Relaxed structures from a DFT study of the reaction CH3C(O)O* → CH2C(O)O* + H* on Ir(111) precovered with 9.7 O per nm²

They can include metastable forms and reference structures, such as a clean host or a free molecule. Learned potentials proposed many of the starting structures, and made any amorphous part.

A slab (Ir96O10), relaxed in rev-vdW-DF2 with the first 64 atoms held:
106
Lattice="10.9144 0 0 -5.4572 9.4522 0 0 0 30" pbc="T T F"
Ir 1.364 0.788 6
Ir 4.093 0.788 6
Ir 6.822 0.788 6
Ir 9.55 0.788 6
Ir 0 3.151 6
Ir 2.729 3.151 6
Ir 5.457 3.151 6
Ir 8.186 3.151 6
Ir -1.364 5.514 6
Ir 1.364 5.514 6
Ir 4.093 5.514 6
Ir 6.822 5.514 6
Ir -2.729 7.877 6
Ir 0 7.877 6
Ir 2.729 7.877 6
Ir 5.457 7.877 6
Ir 0 0 8.228
Ir 2.729 0 8.228
Ir 5.457 0 8.228
Ir 8.186 0 8.228
Ir -1.364 2.363 8.228
Ir 1.364 2.363 8.228
Ir 4.093 2.363 8.228
Ir 6.822 2.363 8.228
Ir -2.729 4.726 8.228
Ir 0 4.726 8.228
Ir 2.729 4.726 8.228
Ir 5.457 4.726 8.228
Ir -4.093 7.089 8.228
Ir -1.364 7.089 8.228
Ir 1.364 7.089 8.228
Ir 4.093 7.089 8.228
Ir 0 1.575 10.456
Ir 2.729 1.575 10.456
Ir 5.457 1.575 10.456
Ir 8.186 1.575 10.456
Ir -1.364 3.938 10.456
Ir 1.364 3.938 10.456
Ir 4.093 3.938 10.456
Ir 6.822 3.938 10.456
Ir -2.729 6.301 10.456
Ir 0 6.301 10.456
Ir 2.729 6.301 10.456
Ir 5.457 6.301 10.456
Ir -4.093 8.665 10.456
Ir -1.364 8.665 10.456
Ir 1.364 8.665 10.456
Ir 4.093 8.665 10.456
Ir 1.364 0.788 12.684
Ir 4.093 0.788 12.684
Ir 6.822 0.788 12.684
Ir 9.55 0.788 12.684
Ir 0 3.151 12.684
Ir 2.729 3.151 12.684
Ir 5.457 3.151 12.684
Ir 8.186 3.151 12.684
Ir -1.364 5.514 12.684
Ir 1.364 5.514 12.684
Ir 4.093 5.514 12.684
Ir 6.822 5.514 12.684
Ir -2.729 7.877 12.684
Ir 0 7.877 12.684
Ir 2.729 7.877 12.684
Ir 5.457 7.877 12.684
Ir 2.729 4.725 14.846
Ir 1.369 2.346 14.906
Ir 4.093 2.345 14.905
Ir -1.356 2.365 14.932
Ir 6.821 2.364 14.927
Ir -2.728 4.745 14.887
Ir -0.01 4.736 14.901
Ir 5.471 4.735 14.903
Ir -4.077 7.099 14.928
Ir -1.377 7.097 14.925
Ir 1.351 7.093 14.904
Ir 4.11 7.094 14.907
Ir -5.445 9.445 14.89
Ir -2.729 9.434 14.927
Ir -0.017 9.442 14.887
Ir 2.732 9.444 14.927
Ir 8.182 1.57 17.14
Ir 0.057 1.651 17.147
Ir 6.739 3.935 17.149
Ir 1.418 3.969 17.051
Ir 4.046 3.965 17.053
Ir 2.729 6.24 17.051
Ir 4.056 8.577 17.147
Ir 5.424 1.648 17.151
Ir 2.733 1.686 17.175
Ir -1.276 3.938 17.151
Ir 0.092 6.246 17.173
Ir 5.365 6.24 17.176
Ir 1.411 8.593 17.153
Ir -2.727 6.277 17.273
Ir -4.104 8.672 17.275
Ir -1.343 8.675 17.271
O 6.806 0.773 18.384
O 9.576 0.773 18.361
O 8.192 3.17 18.371
O 1.375 0.922 18.475
O 4.094 0.925 18.469
O -1.241 5.446 18.474
O 6.704 5.445 18.472
O 0.12 7.803 18.468
O 5.348 7.801 18.473
O -2.722 7.874 18.523
